Relaxed structures from a DFT study of anatase TiO2 with 4 Al for Ti and 2 O vacancies in 16 formula units; lowest arrangement found, stress-free

They can include metastable forms, forms that only their symmetry keeps from distorting, and reference structures, such as a clean host or a free molecule. Many lattices were held, and may come from another functional. Learned potentials proposed many of the starting structures, and made any amorphous part.

A crystal, started in the anatase structure (4 Al, 30 O and 12 Ti atoms), loosely relaxed in PBEsol with the lattice free:
46
Lattice="6.9194 -0.0851 -0.1745 -0.0845 7.3443 0.6241 -0.219 0.7894 10.1514" pbc="T T T"
O 6.873 1.602 0.744
O 3.362 5.401 1.194
O 3.403 2.711 1.343
O 6.803 6.294 1.488
O 3.444 0.125 1.725
O -0.052 3.736 2.113
Al 3.443 1.611 2.757
Al -0.002 2.031 2.777
Ti -0.071 5.363 3.045
Al 3.41 5.797 3.031
O 1.651 1.507 3.244
O 5.265 1.488 3.153
O 5.034 5.166 3.475
O 1.785 5.24 3.562
O 3.502 2.529 4.396
O 0.062 2.762 4.591
O -0.007 6.277 4.838
O 3.479 6.442 4.839
Ti 5.244 2.217 5.046
Ti 1.778 2.28 5.149
Ti 5.181 5.934 5.415
Ti 1.726 5.962 5.48
O 5.561 0.412 5.599
O 5.386 4.053 5.869
O 2.037 4.136 5.967
O 1.893 7.762 6.296
O 4.481 2.091 6.918
O 1.242 2.156 7.041
O 0.995 5.806 7.342
O 4.654 5.784 7.284
Ti 4.844 3.899 7.695
Ti 1.36 3.975 7.783
Ti 4.764 7.629 8.043
Ti 1.334 7.635 8.134
O 6.529 3.35 8.351
O 3.083 3.746 8.466
O 6.494 7.419 8.738
O 3.027 7.098 8.789
O 4.806 1.147 9.361
O 1.53 1.185 9.454
O 1.284 4.822 9.749
O 4.981 4.785 9.664
Al 6.638 0.987 9.758
Ti 6.604 4.128 10.231
Ti 3.152 4.672 10.26
Ti 3.094 7.962 10.655

A crystal, started in the anatase structure (4 Al, 30 O and 12 Ti atoms), loosely relaxed in PBEsol with the lattice free:
46
Lattice="6.9228 0.0919 -0.1652 0.0911 7.3814 -0.6076 -0.2066 -0.7693 10.1441" pbc="T T T"
Ti 3.523 3.406 -0.347
Al 3.455 0.172 -0.05
O 0.102 5.607 0.311
O 3.507 1.882 0.642
O 3.566 4.539 0.93
O 3.588 7.177 1.139
O 0.035 0.848 1.241
O 0.084 3.551 1.562
Ti 0.14 5.313 2.219
Al 3.596 5.774 2.211
Al 3.547 1.447 2.45
Ti 0.069 1.919 2.57
O 5.43 5.937 2.648
O 1.788 5.897 2.73
O 1.937 2.047 3.048
O 5.164 2.105 2.96
O 3.653 4.867 3.869
O 0.206 4.525 4.071
O 3.617 0.787 4.29
O 0.138 1.02 4.344
Ti 5.364 5.095 4.599
Ti 1.922 5.032 4.682
Ti 5.302 1.331 4.896
Ti 1.894 1.32 4.962
O 5.706 6.886 5.099
O 2.097 6.878 5.157
O 5.489 3.24 5.326
O 2.23 3.173 5.435
O 4.647 5.198 6.424
O 1.403 5.132 6.538
O 1.209 1.494 6.814
O 4.792 1.499 6.751
Ti 4.981 3.363 7.171
Ti 1.549 3.306 7.26
Ti 1.486 -0.362 7.65
Ti 4.892 -0.356 7.578
O 6.69 3.889 7.783
O 3.251 3.551 7.967
O 6.657 -0.059 8.19
O 3.186 0.164 8.242
O 1.689 6.252 8.94
O 4.984 6.302 8.856
O 5.142 2.506 9.148
O 1.45 2.482 9.237
Al -0.111 6.345 9.395
Ti 6.762 3.188 9.638

A crystal, started in the anatase structure (Al2Ti6O15), loosely relaxed in PBEsol with the lattice free:
{"group": "Pm", "cell": {"a": 7.642, "b": 7.145, "c": 9.911, "beta": 95.63}, "sites": [["Al", "1a", 0.0269, 0, 0.0174], ["Al", "1a", 0.2607, 0, 0.742], ["Al", "1b", 0.2013, 0.5, 0.7348], ["Al", "1b", 0.7728, 0.5, 0.7366], ["O", "1a", 0.2239, 0, 0.9311], ["O", "1a", 0.3039, 0, 0.5518], ["O", "1a", 0.4114, 0, 0.2028], ["O", "1a", 0.4899, 0, 0.8161], ["O", "1a", 0.775, 0, 0.5567], ["O", "1a", 0.8528, 0, 0.8875], ["O", "1a", 0.9626, 0, 0.1921], ["O", "1b", 0.267, 0.5, 0.5601], ["O", "1b", 0.3555, 0.5, 0.8815], ["O", "1b", 0.4564, 0.5, 0.1966], ["O", "1b", 0.7303, 0.5, 0.9237], ["O", "1b", 0.8084, 0.5, 0.5476], ["O", "1b", 0.9145, 0.5, 0.1982], ["O", "1b", 0.9979, 0.5, 0.8112], ["O", "2c", 0.0377, 0.2623, 0.0534], ["O", "2c", 0.2004, 0.2388, 0.6989], ["O", "2c", 0.2255, 0.2712, 0.3024], ["O", "2c", 0.499, 0.2628, 0.4514], ["O", "2c", 0.5364, 0.2354, 0.0567], ["O", "2c", 0.7002, 0.2641, 0.6958], ["O", "2c", 0.7256, 0.2335, 0.3015], ["O", "2c", 0.9994, 0.2326, 0.4491], ["Ti", "1a", 0.454, 0, 0.0055], ["Ti", "1a", 0.7058, 0, 0.7444], ["Ti", "1b", 0.5228, 0.5, 0.0088], ["Ti", "1b", 0.9665, 0.5, 0.9986], ["Ti", "2c", 0.2495, 0.2481, 0.5031], ["Ti", "2c", 0.4724, 0.2491, 0.2598], ["Ti", "2c", 0.7535, 0.2507, 0.4978], ["Ti", "2c", 0.9762, 0.2523, 0.2546]]}

A crystal, started in the anatase structure (4 Al, 30 O and 12 Ti atoms), loosely relaxed in PBEsol with the lattice free:
46
Lattice="7.6187 0.004 0.4567 0.0039 7.095 -0.0038 0.5764 -0.0048 9.9417" pbc="T T T"
Ti 7.344 0.053 0.531
O 3.559 1.705 0.629
O 3.367 5.419 0.554
O 7.336 5.306 0.983
O 6.899 1.866 1.057
O 0.333 0.116 1.958
O 0.467 3.483 2.019
O 4.606 7.032 1.997
O 4.134 3.603 2.07
Ti 4.273 1.762 2.519
Ti 0.278 5.295 2.492
Ti 4.072 5.345 2.719
Al 7.463 1.826 2.871
O 2.17 5.471 3.048
O 5.962 5.222 3.302
O 5.764 1.889 3.556
O 3.011 1.577 3.742
O 0.26 1.737 4.232
O 3.945 5.321 4.619
O 7.774 5.361 4.856
Ti 2.031 5.346 5.015
Ti 1.866 1.761 5.111
Ti 5.857 5.308 5.219
Al 6.196 1.779 5.389
O 1.814 3.586 5.534
O 5.592 0.084 5.683
O 1.725 7.065 5.737
O 5.742 3.502 5.765
O 2.662 1.802 6.906
O 2.657 5.312 7.021
O 6.555 1.719 7.246
O 6.354 5.385 7.215
Al 2.59 0.018 7.404
Al 5.918 0.033 7.527
Ti 2.423 3.566 7.557
Ti 6.259 3.577 7.764
O 0.514 3.571 7.943
O 4.33 3.501 8.132
O 4.224 0.058 8.176
O 1.577 0.152 8.862
O 6.346 7.029 9.385
O 2.312 3.451 9.51
O 6.113 3.682 9.698
Ti 4.194 3.584 10.012
Ti 4.601 7.059 10.014
Ti 8.01 3.549 10.324

A crystal, started in the anatase structure (4 Al, 30 O and 12 Ti atoms), loosely relaxed in PBEsol with the lattice free:
46
Lattice="7.648 0.0108 0.4103 0.0105 7.1278 0.0054 0.5187 0.0072 9.8995" pbc="T T T"
Ti 7.361 0.038 0.513
O 3.645 1.694 0.597
O 3.464 5.423 0.559
O 6.981 1.868 1.014
O 7.403 5.312 0.965
O 0.281 0.088 2.003
O 4.532 7.052 2.017
O 0.443 3.477 2.054
O 4.091 3.593 2.075
Ti 4.227 1.752 2.489
Ti 0.252 5.295 2.513
Ti 4.026 5.358 2.662
Al 7.464 1.82 2.838
O 2.131 5.458 3.046
O 5.939 5.206 3.261
O 5.756 1.881 3.497
O 2.96 1.583 3.728
O 3.926 5.368 4.606
O 7.859 1.749 4.666
O 7.758 5.393 4.833
Ti 2.014 5.365 5.009
Ti 1.84 1.763 5.102
Ti 5.827 5.299 5.135
Al 6.17 1.797 5.314
O 1.811 3.598 5.517
O 5.548 0.096 5.637
O 5.725 3.513 5.717
O 1.703 7.09 5.723
O 2.635 1.795 6.897
O 2.624 5.332 7.015
O 6.529 1.737 7.201
O 6.34 5.4 7.172
Al 2.532 7.134 7.4
Ti 2.4 3.574 7.537
Ti 5.832 0.019 7.561
Ti 6.235 3.586 7.756
O 0.47 3.574 7.907
O 4.314 3.518 8.084
O 4.138 0.041 8.24
O 1.446 0.139 8.786
O 6.288 7.058 9.442
O 2.283 3.469 9.476
O 6.114 3.699 9.651
Ti 4.169 3.616 9.99
Al 4.574 7.099 10.085
Ti 8.018 3.565 10.263

A crystal, started in the anatase structure (4 Al, 30 O and 12 Ti atoms), loosely relaxed in PBEsol with the lattice free:
46
Lattice="7.3637 -0.0971 0.6031 -0.0805 6.9296 -0.1526 0.7418 -0.225 10.1384" pbc="T T T"
Ti 0.135 3.528 0.008
Ti 3.857 0.014 0.386
Al 3.319 3.48 0.443
Al 7.041 -0.034 0.821
O 3.183 5.315 0.849
O 3.238 1.663 0.917
O 6.879 5.08 1.143
O 6.905 1.802 1.226
O 0.553 0.118 1.884
O 0.895 3.589 1.873
O 4.195 3.535 2.109
O 4.617 0.075 2.251
Ti 0.349 5.292 2.494
Ti 0.348 1.846 2.575
Ti 3.99 5.263 2.8
Ti 4.071 1.778 2.872
O 2.191 1.932 3.316
O 2.168 5.626 3.275
O 5.833 5.349 3.541
O 5.89 2.113 3.652
O 3.848 4.59 4.628
O 3.931 1.243 4.721
O 7.572 4.659 4.946
O 7.57 1.076 5.006
Ti 2.031 4.899 5.141
Ti 2.058 1.449 5.191
Ti 5.7 4.866 5.416
Ti 5.753 1.385 5.519
O 1.577 3.149 5.78
O 1.714 6.641 5.782
O 5.219 6.565 6.006
O 5.436 3.128 6.16
O 2.853 1.586 7.131
O 2.771 4.843 7.054
O 6.494 1.33 7.432
O 6.495 5.002 7.356
Al 2.281 3.213 7.627
Ti 2.612 6.701 7.571
Ti 6.334 3.187 7.949
Al 5.923 6.629 7.852
O 0.592 3.257 8.273
O 4.233 6.673 8.498
O 1.655 -0.185 9.089
O 5.297 3.231 9.314
O 2.634 3.249 9.474
O 6.356 -0.265 9.852

A crystal, started in the anatase structure (4 Al, 30 O and 12 Ti atoms), loosely relaxed in PBEsol with the lattice free:
46
Lattice="7.6223 0.0069 -0.4781 0.0069 7.0842 -0.0047 -0.6032 -0.0058 9.9511" pbc="T T T"
Al 7.449 0.025 -0.371
Ti 4.193 0.039 -0.208
O 4.256 5.295 0.223
O 0.418 1.713 0.431
O 4.379 1.827 0.441
O 0.296 5.383 0.491
O 7.027 0.084 1.478
O 7.258 3.515 1.466
O 3.332 7.063 1.565
O 3.342 3.596 1.707
Ti 7.367 5.317 2.008
Ti 3.464 1.778 2.217
Al 0.014 1.762 2.281
Ti 3.601 5.331 2.281
O 5.489 5.32 2.646
O 1.689 5.396 2.836
O 1.727 1.715 2.921
O 4.455 1.652 3.619
O 7.233 1.871 3.67
O 3.694 5.435 4.213
O -0.091 5.211 4.403
Ti 5.635 5.335 4.591
Ti 1.814 5.305 4.724
Ti 1.328 1.836 4.786
Al 5.775 1.754 4.811
O 2.037 3.475 5.214
O 5.743 3.577 5.153
O 6.163 7.051 5.216
O 1.845 0.1 5.296
O 5.153 1.704 6.581
O 4.989 5.408 6.634
O 0.809 1.864 6.691
O 1.317 5.289 6.737
Al 5.615 7.076 7.016
Ti 5.189 3.59 7.101
Ti 1.155 0.031 7.188
Ti 1.366 3.551 7.393
O 7.112 3.712 7.5
O 3.28 3.438 7.698
O -0.317 6.987 8.226
O 2.435 0.236 8.399
O 5.175 0.052 8.846
O 5.299 3.509 9.032
O 1.504 3.528 9.285
Ti 3.434 3.537 9.635
Ti -0.425 3.57 9.894

A crystal, started in the anatase structure (Al2Ti6O15), relaxed in PBEsol with the lattice free:
{"group": "P-1", "cell": {"a": 7.113, "b": 7.668, "c": 9.918, "alpha": 83.52, "beta": 89.93, "gamma": 89.77}, "sites": [["Al", "2i", 0.3697, 0.7935, 0.3719], ["Al", "2i", 0.3766, 0.9776, 0.1104], ["O", "2i", 0.1043, 0.0103, 0.6778], ["O", "2i", 0.1203, 0.5471, 0.0746], ["O", "2i", 0.1204, 0.2209, 0.4337], ["O", "2i", 0.1289, 0.7355, 0.8223], ["O", "2i", 0.1308, 0.2376, 0.8254], ["O", "2i", 0.1318, 0.0367, 0.0717], ["O", "2i", 0.1379, 0.7059, 0.4163], ["O", "2i", 0.1411, 0.5122, 0.6728], ["O", "2i", 0.3623, 0.0208, 0.2933], ["O", "2i", 0.3637, 0.8457, 0.5539], ["O", "2i", 0.3703, 0.4409, 0.9439], ["O", "2i", 0.3802, 0.7509, 0.1906], ["O", "2i", 0.3846, 0.9416, 0.9253], ["O", "2i", 0.3875, 0.2669, 0.5819], ["O", "2i", 0.4051, 0.3906, 0.2683], ["Ti", "2i", 0.1171, 0.266, 0.6323], ["Ti", "2i", 0.1221, 0.9814, 0.8725], ["Ti", "2i", 0.1264, 0.483, 0.869], ["Ti", "2i", 0.1276, 0.7681, 0.6257], ["Ti", "2i", 0.3766, 0.5417, 0.1201], ["Ti", "2i", 0.3798, 0.2066, 0.3942]]}

A crystal, started in the anatase structure (Al2Ti6O15), relaxed in r2SCAN+rVV10 with the lattice free:
{"group": "P-1", "cell": {"a": 7.041, "b": 7.613, "c": 9.989, "alpha": 82.12, "beta": 89.92, "gamma": 89.76}, "sites": [["Al", "2i", 0.3687, 0.7919, 0.3709], ["Al", "2i", 0.377, 0.9796, 0.1102], ["O", "2i", 0.1017, 0.0126, 0.6791], ["O", "2i", 0.1204, 0.5525, 0.0736], ["O", "2i", 0.1209, 0.2175, 0.4342], ["O", "2i", 0.132, 0.7335, 0.8212], ["O", "2i", 0.1327, 0.0422, 0.0698], ["O", "2i", 0.1328, 0.2358, 0.8229], ["O", "2i", 0.1394, 0.699, 0.4185], ["O", "2i", 0.1446, 0.5143, 0.6743], ["O", "2i", 0.361, 0.8601, 0.5472], ["O", "2i", 0.3636, 0.0211, 0.2899], ["O", "2i", 0.3704, 0.4291, 0.9506], ["O", "2i", 0.3806, 0.7507, 0.1926], ["O", "2i", 0.3856, 0.9354, 0.9288], ["O", "2i", 0.3904, 0.2722, 0.5788], ["O", "2i", 0.4152, 0.3876, 0.2686], ["Ti", "2i", 0.1184, 0.2703, 0.6302], ["Ti", "2i", 0.1224, 0.9789, 0.8733], ["Ti", "2i", 0.1281, 0.479, 0.8703], ["Ti", "2i", 0.1283, 0.7716, 0.6254], ["Ti", "2i", 0.3789, 0.543, 0.1207], ["Ti", "2i", 0.3823, 0.2001, 0.3954]]}

A crystal, started in the anatase structure (Al2Ti6O15), relaxed in LDA with the lattice free:
{"group": "P-1", "cell": {"a": 7.013, "b": 7.543, "c": 9.907, "alpha": 82.43, "beta": 89.91, "gamma": 89.69}, "sites": [["Al", "2i", 0.3685, 0.791, 0.371], ["Al", "2i", 0.3762, 0.98, 0.1098], ["O", "2i", 0.1015, 0.0124, 0.6787], ["O", "2i", 0.1208, 0.5512, 0.0719], ["O", "2i", 0.1212, 0.2161, 0.4351], ["O", "2i", 0.1311, 0.2369, 0.8234], ["O", "2i", 0.1316, 0.0429, 0.069], ["O", "2i", 0.1324, 0.7343, 0.821], ["O", "2i", 0.1389, 0.6993, 0.4211], ["O", "2i", 0.142, 0.5142, 0.674], ["O", "2i", 0.362, 0.8605, 0.5476], ["O", "2i", 0.3624, 0.0212, 0.2899], ["O", "2i", 0.3711, 0.4304, 0.9489], ["O", "2i", 0.3781, 0.7495, 0.1918], ["O", "2i", 0.3848, 0.9368, 0.9279], ["O", "2i", 0.3889, 0.2715, 0.5803], ["O", "2i", 0.4126, 0.3872, 0.2695], ["Ti", "2i", 0.1185, 0.271, 0.6302], ["Ti", "2i", 0.1222, 0.9786, 0.8731], ["Ti", "2i", 0.1275, 0.4796, 0.871], ["Ti", "2i", 0.128, 0.7723, 0.6242], ["Ti", "2i", 0.3783, 0.5406, 0.1203], ["Ti", "2i", 0.3818, 0.1998, 0.3965]]}
